Relaxed structures: Pm-3m LaAlO3(100) on F-43m GaP(100)

4 cells of LaAlO3(100) on 4 of GaP(100), with [001] along [01-1]; the film is strained by +1.8% and +1.8% in the plane and −1.0% along its normal. The learned potential PET-MAD placed the film on the substrate, for up to three pairs of terminations. DFT then relaxed up to 6 Å on each side of the interface, with the rest of the substrate held and the rest of the film rigid, and the same atoms of each slab alone.

The interface (20 Al, 28 Ga, 20 La, 60 O and 28 P atoms), relaxed in r2SCAN+rVV10:
156
Lattice="0 7.6854 0 -7.6854 0 0 0 0 50.4" pbc="T T F"
Ga -5.764 1.923 7.139
Ga -1.921 5.766 7.139
P -1.918 0.254 7.27
P -1.916 3.591 7.27
P -5.761 4.096 7.27
P -5.759 7.434 7.27
Ga -7.683 3.841 8.717
Ga -3.838 3.842 8.717
Ga -7.681 7.685 8.717
Ga -3.84 7.684 8.717
P -7.679 1.92 10.102
P -3.845 1.92 10.1
P -3.836 5.762 10.102
P -0.002 5.763 10.1
Ga -1.92 1.922 11.449
Ga -5.763 5.765 11.449
Ga -5.759 1.921 11.456
Ga -1.917 5.763 11.456
P -5.764 0 12.81
P -1.921 0 12.81
P -5.764 3.843 12.81
P -1.921 3.843 12.81
Ga -3.843 0 14.168
Ga 0 0 14.168
Ga -3.843 3.843 14.168
Ga 0 3.843 14.168
P -3.843 1.921 15.527
P 0 1.921 15.527
P -3.843 5.764 15.527
P 0 5.764 15.527
Ga -5.764 1.921 16.885
Ga -1.921 1.921 16.885
Ga -5.764 5.764 16.885
Ga -1.921 5.764 16.885
P -5.764 0 18.244
P -1.921 0 18.244
P -5.764 3.843 18.244
P -1.921 3.843 18.244
Ga -3.843 0.013 19.596
Ga 0 0.011 19.62
Ga -3.843 3.833 19.609
Ga 0 3.834 19.607
P -7.684 5.757 20.949
P -3.842 5.776 20.924
P -7.684 1.933 21.008
P -3.842 1.913 20.991
Ga -5.75 5.75 22.287
Ga -1.933 5.75 22.286
Ga -5.752 1.95 22.384
Ga -1.932 1.95 22.383
P -6.004 7.629 23.747
P -1.68 7.63 23.747
P -5.53 3.917 23.753
P -2.152 3.917 23.751
Ga -3.842 7.611 24.317
Ga -7.684 3.634 24.468
O -7.683 1.956 25.237
O -3.841 0.018 26.309
La -5.784 1.877 26.481
La -1.903 1.879 26.478
O -3.831 3.521 26.531
O -0.002 4.229 26.481
La -5.821 5.735 26.539
La -1.869 5.732 26.536
O -7.683 7.177 26.596
O -0.013 1.854 28.182
O -3.856 5.7 28.229
Al -3.839 3.722 28.336
O -5.741 7.619 28.343
O -1.94 7.587 28.346
Al -7.683 3.8 28.403
O -5.783 3.754 28.362
O -1.896 3.786 28.373
Al -7.683 7.566 28.381
Al -3.84 7.614 28.39
O -3.825 1.796 28.516
O -7.665 5.667 28.683
O -7.684 0.05 30.233
La -5.774 1.833 30.244
La -1.9 1.832 30.244
O -3.843 3.828 30.224
O -3.84 7.496 30.25
O -7.68 3.61 30.255
La -5.732 5.663 30.259
La -1.941 5.665 30.258
O -7.681 1.826 32.113
O -3.839 1.826 32.113
Al -7.681 3.747 32.113
O -5.76 3.747 32.113
Al -3.839 3.747 32.113
O -1.917 3.747 32.113
O -7.681 5.669 32.113
O -3.839 5.669 32.113
Al -7.681 7.59 32.113
O -5.76 7.59 32.113
Al -3.839 7.59 32.113
O -1.917 7.59 32.113
La -5.76 1.826 33.981
La -1.917 1.826 33.981
O -7.681 3.747 33.981
O -3.839 3.747 33.981
La -5.76 5.669 33.981
La -1.917 5.669 33.981
O -7.681 7.59 33.981
O -3.839 7.59 33.981
O -7.681 1.826 35.85
O -3.839 1.826 35.85
Al -7.681 3.747 35.85
O -5.76 3.747 35.85
Al -3.839 3.747 35.85
O -1.917 3.747 35.85
O -7.681 5.669 35.85
O -3.839 5.669 35.85
Al -7.681 7.59 35.85
O -5.76 7.59 35.85
Al -3.839 7.59 35.85
O -1.917 7.59 35.85
La -5.76 1.826 37.718
La -1.917 1.826 37.718
O -7.681 3.747 37.718
O -3.839 3.747 37.718
La -5.76 5.669 37.718
La -1.917 5.669 37.718
O -7.681 7.59 37.718
O -3.839 7.59 37.718
O -7.676 1.825 39.414
O -3.84 1.824 39.614
Al -7.681 3.712 39.575
Al -3.838 3.749 39.557
O -5.752 3.763 39.581
O -1.926 3.757 39.581
O -3.834 5.667 39.553
Al -7.681 7.623 39.575
O -5.751 7.569 39.58
Al -3.838 7.586 39.557
O -1.926 7.575 39.58
O -7.683 5.667 39.711
O -7.682 0.209 41.431
O -7.682 3.436 41.433
O -3.84 3.798 41.443
O -3.839 7.534 41.443
La -5.698 1.828 41.477
La -1.979 1.827 41.475
La -5.66 5.67 41.461
La -2.017 5.67 41.461
O -7.681 5.669 42.988
Al -7.682 3.948 43.136
Al -7.681 7.39 43.136
O -3.837 1.825 43.236
O -5.88 0.011 43.303
O -1.798 0.009 43.302
O -5.881 3.639 43.303
O -1.799 3.642 43.302
Al -3.836 3.719 43.26
O -3.838 5.667 43.302
Al -3.837 7.62 43.26

The strained slab of Pm-3m LaAlO3(100) alone (20 Al, 20 La and 60 O atoms), relaxed in r2SCAN+rVV10:
100
Lattice="0 7.6854 0 -7.6854 0 0 0 0 32" pbc="T T F"
O -0.469 1.833 6.874
La -6.394 1.834 8.05
La -2.192 1.833 8.244
O -3.761 3.815 8.238
O -3.763 7.537 8.238
O -7.586 4.13 8.351
O -7.585 7.221 8.351
La -5.755 5.676 8.533
La -1.871 5.675 8.504
O -0.136 1.833 9.966
O -5.76 3.7 10.205
Al -3.86 3.722 10.162
Al -7.684 3.786 10.21
O -1.914 3.867 10.192
O -3.917 5.676 10.21
O -1.914 7.485 10.191
Al -7.684 7.566 10.21
Al -3.86 7.629 10.162
O -5.76 7.651 10.206
O -3.737 1.833 10.273
O -7.624 5.676 10.466
La -5.743 1.833 12.046
O 0.001 0.05 12.063
La -1.905 1.833 12.073
O -7.684 3.617 12.063
O -3.832 3.782 12.068
La -5.724 5.675 12.114
La -1.948 5.676 12.101
O -3.831 7.57 12.068
O -7.676 1.833 13.94
O -3.833 1.833 13.94
Al -7.676 3.755 13.94
O -5.754 3.755 13.94
Al -3.833 3.755 13.94
O -1.912 3.755 13.94
O -7.676 5.676 13.94
O -3.833 5.676 13.94
Al -7.676 7.597 13.94
O -5.754 7.597 13.94
Al -3.833 7.597 13.94
O -1.912 7.597 13.94
La -5.754 1.833 15.808
La -1.912 1.833 15.808
O -7.676 3.755 15.808
O -3.833 3.755 15.808
La -5.754 5.676 15.808
La -1.912 5.676 15.808
O -7.676 7.597 15.808
O -3.833 7.597 15.808
O -7.676 1.833 17.676
O -3.833 1.833 17.676
Al -7.676 3.755 17.676
O -5.754 3.755 17.676
Al -3.833 3.755 17.676
O -1.912 3.755 17.676
O -7.676 5.676 17.676
O -3.833 5.676 17.676
Al -7.676 7.597 17.676
O -5.754 7.597 17.676
Al -3.833 7.597 17.676
O -1.912 7.597 17.676
La -5.754 1.833 19.544
La -1.912 1.833 19.544
O -7.676 3.755 19.544
O -3.833 3.755 19.544
La -5.754 5.676 19.544
La -1.912 5.676 19.544
O -7.676 7.597 19.544
O -3.833 7.597 19.544
O -7.67 1.832 21.24
O -3.834 1.832 21.44
Al -7.675 3.719 21.401
O -5.747 3.771 21.408
Al -3.833 3.756 21.384
O -1.92 3.764 21.407
O -3.828 5.675 21.38
Al -7.675 7.63 21.401
O -5.746 7.577 21.407
Al -3.833 7.593 21.384
O -1.921 7.582 21.407
O -7.677 5.675 21.538
O -7.676 0.216 23.258
La -5.693 1.835 23.303
La -1.973 1.834 23.302
O -7.677 3.444 23.259
O -3.834 3.805 23.269
La -5.654 5.678 23.288
La -2.012 5.678 23.288
O -3.834 7.541 23.27
O -7.675 5.676 24.814
Al -7.677 3.955 24.962
Al -7.676 7.398 24.963
O -5.875 0.019 25.13
O -1.793 0.017 25.129
O -3.832 1.832 25.063
O -5.876 3.646 25.13
O -1.794 3.649 25.128
Al -3.83 3.726 25.086
O -3.833 5.675 25.128
Al -3.831 7.627 25.087

The interface (20 Al, 28 Ga, 20 La, 60 O and 28 P atoms), relaxed in r2SCAN+rVV10:
156
Lattice="0 7.6854 0 -7.6854 0 0 0 0 50.4" pbc="T T F"
Ga -5.764 1.923 6.564
Ga -1.921 5.766 6.564
P -1.918 0.254 6.695
P -1.916 3.591 6.695
P -5.761 4.096 6.695
P -5.759 7.434 6.695
Ga -7.683 3.841 8.143
Ga -3.838 3.842 8.142
Ga -7.681 7.685 8.142
Ga -3.84 7.684 8.143
P -7.679 1.92 9.527
P -3.845 1.92 9.525
P -3.836 5.762 9.527
P -0.002 5.763 9.525
Ga -5.759 1.921 10.881
Ga -1.92 1.922 10.874
Ga -5.763 5.765 10.874
Ga -1.917 5.763 10.881
P -5.764 0 12.235
P -1.921 0 12.235
P -5.764 3.843 12.235
P -1.921 3.843 12.235
Ga -3.843 0 13.593
Ga 0 0 13.593
Ga -3.843 3.843 13.593
Ga 0 3.843 13.593
P -3.843 1.921 14.952
P 0 1.921 14.952
P -3.843 5.764 14.952
P 0 5.764 14.952
Ga -5.764 1.921 16.311
Ga -1.921 1.921 16.311
Ga -5.764 5.764 16.311
Ga -1.921 5.764 16.311
P -5.764 0 17.669
P -1.921 0 17.669
P -5.764 3.843 17.669
P -1.921 3.843 17.669
Ga -7.682 3.846 19.013
Ga -3.844 3.847 19.039
Ga -7.684 7.681 19.039
Ga -3.846 7.682 19.013
P -7.677 1.94 20.375
P -3.85 1.902 20.375
P -7.676 5.744 20.387
P -3.852 5.784 20.388
Ga -1.921 1.922 21.724
Ga -1.92 5.763 21.738
Ga -5.763 1.92 21.757
Ga -5.764 5.763 21.777
P -1.625 0.005 23.116
P -2.216 3.838 23.115
P -5.971 0.006 23.152
P -5.555 3.834 23.152
Ga -3.795 0.084 23.693
Ga -0.047 3.749 23.692
O -3.61 0.198 25.546
O -0.233 3.624 25.544
Al -5.954 0.03 25.716
Al -5.564 3.808 25.716
Al -2.019 4.041 25.784
O -5.763 5.761 25.798
Al -1.815 7.481 25.782
O -5.758 1.919 25.861
O -0.067 0.082 25.953
O -3.767 3.759 25.952
O -1.913 5.761 26.011
O -2.039 0.263 27.545
O -1.798 3.576 27.547
La -7.618 1.941 27.582
La -3.905 1.898 27.583
O -5.879 3.882 27.568
La -7.597 5.725 27.573
La -3.922 5.8 27.572
O -5.641 7.641 27.569
O -1.925 5.762 29.321
Al -1.925 0.029 29.43
O -5.767 1.919 29.422
O -3.846 3.848 29.378
Al -1.91 3.81 29.43
O -7.675 7.661 29.377
Al -5.769 3.848 29.455
O -7.678 3.865 29.494
O -5.752 5.762 29.468
Al -5.751 7.676 29.455
O -3.842 7.674 29.495
O -1.909 1.919 29.569
La -7.681 1.919 31.309
La -3.839 1.919 31.309
O -5.76 3.841 31.309
O -1.917 3.841 31.309
La -7.681 5.762 31.309
La -3.839 5.762 31.309
O -5.76 7.683 31.309
O -1.917 7.683 31.309
O -5.76 1.919 33.178
O -1.917 1.919 33.178
O -7.681 3.841 33.178
Al -5.76 3.841 33.178
O -3.839 3.841 33.178
Al -1.917 3.841 33.178
O -5.76 5.762 33.178
O -1.917 5.762 33.178
O -7.681 7.683 33.178
Al -5.76 7.683 33.178
O -3.839 7.683 33.178
Al -1.917 7.683 33.178
La -7.681 1.919 35.046
La -3.839 1.919 35.046
O -5.76 3.841 35.046
O -1.917 3.841 35.046
La -7.681 5.762 35.046
La -3.839 5.762 35.046
O -5.76 7.683 35.046
O -1.917 7.683 35.046
O -5.76 1.919 36.914
O -1.917 1.919 36.914
O -7.681 3.841 36.914
Al -5.76 3.841 36.914
O -3.839 3.841 36.914
Al -1.917 3.841 36.914
O -5.76 5.762 36.914
O -1.917 5.762 36.914
O -7.681 7.683 36.914
Al -5.76 7.683 36.914
O -3.839 7.683 36.914
Al -1.917 7.683 36.914
O -1.915 0.147 38.778
La -7.677 1.923 38.787
La -3.847 1.923 38.789
O -1.921 3.688 38.779
O -5.758 3.882 38.784
La -7.631 5.766 38.754
La -3.892 5.765 38.754
O -5.762 7.64 38.784
O -1.92 5.761 40.333
O -5.763 1.918 40.564
Al -1.917 3.876 40.622
O -0.001 3.857 40.647
Al -1.917 7.648 40.622
Al -5.76 0.045 40.708
Al -5.761 3.793 40.708
O -3.836 3.85 40.658
O -5.756 5.762 40.668
O -3.835 7.67 40.651
O 0 7.664 40.656
O -1.914 1.918 40.865
La -3.79 5.763 42.336
La -0.036 5.761 42.337
O -1.915 4.252 42.463
O -1.925 7.269 42.463
La -3.664 1.917 42.613
La -0.155 1.925 42.614
O -5.777 3.847 42.608
O -5.76 7.682 42.608
O -1.913 1.919 43.871

The strained slab of Pm-3m LaAlO3(100) alone (20 Al, 20 La and 60 O atoms), relaxed in r2SCAN+rVV10:
100
Lattice="0 7.6854 0 -7.6854 0 0 0 0 32" pbc="T T F"
O -3.714 0.111 6.919
O -0.12 0.111 6.92
O -3.714 3.731 6.919
O -0.121 3.73 6.92
O -5.759 5.764 6.927
Al -5.758 0.03 6.96
O -5.759 1.921 6.998
Al -5.757 3.812 6.96
Al -1.917 4.042 7.08
Al -1.917 7.485 7.08
O -1.917 5.764 7.234
La -7.625 1.922 8.741
La -3.894 1.921 8.743
O -1.917 0.304 8.786
O -1.918 3.537 8.786
O -5.759 3.896 8.777
La -7.587 5.764 8.756
La -3.931 5.764 8.758
O -5.759 7.631 8.777
O -1.918 5.764 10.51
Al -1.917 0.035 10.648
O -5.76 1.921 10.608
Al -1.917 3.807 10.648
O -7.674 3.86 10.639
O -3.845 3.859 10.64
O -7.674 7.666 10.639
O -3.845 7.668 10.64
Al -5.76 3.846 10.664
O -5.759 5.764 10.668
Al -5.76 7.681 10.664
O -1.916 1.921 10.804
O -5.76 0 12.512
O -1.917 0 12.512
La -7.681 1.921 12.512
La -3.838 1.921 12.512
O -5.76 3.842 12.512
O -1.917 3.842 12.512
La -7.681 5.764 12.512
La -3.838 5.764 12.512
O -7.681 0 14.38
Al -5.76 0 14.38
O -3.838 0 14.38
Al -1.917 0 14.38
O -5.76 1.921 14.38
O -1.917 1.921 14.38
O -7.681 3.842 14.38
Al -5.76 3.842 14.38
O -3.838 3.842 14.38
Al -1.917 3.842 14.38
O -5.76 5.764 14.38
O -1.917 5.764 14.38
O -5.76 0 16.248
O -1.917 0 16.248
La -7.681 1.921 16.248
La -3.838 1.921 16.248
O -5.76 3.842 16.248
O -1.917 3.842 16.248
La -7.681 5.764 16.248
La -3.838 5.764 16.248
O -7.681 0 18.117
Al -5.76 0 18.117
O -3.838 0 18.117
Al -1.917 0 18.117
O -5.76 1.921 18.117
O -1.917 1.921 18.117
O -7.681 3.842 18.117
Al -5.76 3.842 18.117
O -3.838 3.842 18.117
Al -1.917 3.842 18.117
O -5.76 5.764 18.117
O -1.917 5.764 18.117
O -1.914 0.148 19.981
La -7.676 1.925 19.99
La -3.846 1.925 19.991
O -1.92 3.69 19.982
O -5.758 3.884 19.987
La -7.631 5.768 19.956
La -3.892 5.767 19.957
O -5.761 7.641 19.987
O -1.92 5.763 21.536
O -5.762 1.92 21.767
Al -1.917 3.877 21.825
Al -1.916 7.65 21.825
Al -5.76 0.047 21.911
Al -5.761 3.795 21.91
O -3.836 3.852 21.861
O -0.001 3.859 21.85
O -5.756 5.764 21.871
O -3.835 7.672 21.854
O 0 7.665 21.858
O -1.913 1.92 22.067
La -3.789 5.765 23.539
La -0.035 5.762 23.539
O -1.915 4.254 23.665
O -1.925 7.271 23.666
La -3.664 1.918 23.816
La -0.155 1.926 23.817
O -5.777 3.849 23.811
O -5.76 7.684 23.811
O -1.913 1.92 25.073

The interface (20 Al, 28 Ga, 20 La, 60 O and 28 P atoms), relaxed in r2SCAN+rVV10:
156
Lattice="0 7.6854 0 -7.6854 0 0 0 0 51.84" pbc="T T F"
P -1.919 3.831 6.776
P -5.761 7.674 6.776
Ga -4.31 -0.001 8.473
Ga -3.376 3.841 8.469
Ga -0.467 3.842 8.473
Ga -7.219 7.684 8.469
P -7.683 1.92 9.751
P -3.843 1.922 9.751
P -3.841 5.763 9.751
P 0 5.765 9.751
Ga -5.763 1.947 11.131
Ga -1.92 1.894 11.129
Ga -5.763 5.737 11.129
Ga -1.92 5.79 11.131
P -5.765 3.842 12.5
P -1.922 3.842 12.473
P -5.765 7.684 12.473
P -1.922 7.685 12.5
Ga -3.843 0 13.839
Ga 0 0 13.839
Ga -3.843 3.843 13.839
Ga 0 3.843 13.839
P -3.843 1.921 15.198
P 0 1.921 15.198
P -3.843 5.764 15.198
P 0 5.764 15.198
Ga -5.764 1.921 16.556
Ga -1.921 1.921 16.556
Ga -5.764 5.764 16.556
Ga -1.921 5.764 16.556
P -5.764 0 17.915
P -1.921 0 17.915
P -5.764 3.843 17.915
P -1.921 3.843 17.915
Ga -3.843 0 19.274
Ga 0 0 19.274
Ga -3.843 3.843 19.274
Ga 0 3.843 19.274
P -3.843 1.921 20.629
P -0.001 1.921 20.615
P -3.844 5.764 20.621
P 0 5.764 20.663
Ga -5.769 1.92 21.977
Ga -1.918 1.92 21.979
Ga -5.741 5.763 22.009
Ga -1.946 5.763 22.007
P -5.681 0.005 23.361
P -2.006 0.003 23.36
P -5.681 3.834 23.362
P -2.007 3.836 23.361
Ga -0.002 0.389 24.416
Ga -0.002 3.451 24.416
Ga -3.843 0.185 24.941
Ga -3.843 3.649 24.941
O -3.838 1.917 25.747
P -0.01 1.92 26.064
P -3.851 5.759 26.097
O -3.863 0.306 28.31
La -5.649 1.913 28.282
La -2.079 1.913 28.271
O -3.862 3.52 28.31
O -0.014 4.191 28.266
O -0.013 7.318 28.265
La -5.841 5.755 28.381
La -1.868 5.755 28.383
O -0.007 1.912 29.926
O -3.852 5.755 30
O -1.936 0 30.14
O -5.781 3.839 30.145
O -1.936 3.823 30.141
Al -0.016 3.839 30.13
O -5.781 7.67 30.146
Al -0.016 7.671 30.13
Al -3.859 0.016 30.164
Al -3.859 3.809 30.165
O -3.866 1.912 30.401
O -0.024 5.755 30.412
O -0.017 0.126 32.017
La -5.806 1.913 32.035
La -1.914 1.912 32.032
O -0.017 3.698 32.017
O -3.858 3.953 32.027
La -5.766 5.755 32.044
La -1.954 5.755 32.046
O -3.857 7.556 32.027
O -3.859 1.912 33.898
O -0.017 1.912 33.898
O -5.781 3.833 33.898
Al -3.859 3.833 33.898
O -1.938 3.833 33.898
Al -0.017 3.833 33.898
O -3.859 5.755 33.898
O -0.017 5.755 33.898
O -5.781 7.676 33.898
Al -3.859 7.676 33.898
O -1.938 7.676 33.898
Al -0.017 7.676 33.898
La -5.781 1.912 35.767
La -1.938 1.912 35.767
O -3.859 3.833 35.767
O -0.017 3.833 35.767
La -5.781 5.755 35.767
La -1.938 5.755 35.767
O -3.859 7.676 35.767
O -0.017 7.676 35.767
O -3.859 1.912 37.635
O -0.017 1.912 37.635
O -5.781 3.833 37.635
Al -3.859 3.833 37.635
O -1.938 3.833 37.635
Al -0.017 3.833 37.635
O -3.859 5.755 37.635
O -0.017 5.755 37.635
O -5.781 7.676 37.635
Al -3.859 7.676 37.635
O -1.938 7.676 37.635
Al -0.017 7.676 37.635
La -5.781 1.912 39.503
La -1.938 1.912 39.503
O -3.859 3.833 39.503
O -0.017 3.833 39.503
La -5.781 5.755 39.503
La -1.938 5.755 39.503
O -3.859 7.676 39.503
O -0.017 7.676 39.503
O -3.854 1.911 41.199
Al -0.016 3.835 41.342
O -0.012 5.753 41.338
Al -0.016 7.672 41.342
Al -3.859 0.024 41.36
O -0.018 1.911 41.398
O -5.789 3.843 41.366
Al -3.859 3.798 41.36
O -1.93 3.849 41.366
O -5.79 7.661 41.365
O -1.929 7.655 41.365
O -3.861 5.753 41.496
O -3.86 0.295 43.216
O -3.86 3.522 43.218
O -0.018 3.884 43.228
La -5.881 5.756 43.246
La -1.838 5.756 43.246
O -0.018 7.62 43.228
La -5.842 1.913 43.26
La -1.876 1.914 43.262
O -3.859 5.755 44.773
Al -3.861 4.034 44.92
Al -3.86 7.476 44.921
Al -0.015 0.02 45.045
O -0.015 1.911 45.021
Al -0.014 3.805 45.044
O -5.662 0.095 45.087
O -2.059 0.097 45.088
O -5.663 3.728 45.087
O -2.059 3.725 45.088
O -0.016 5.753 45.087
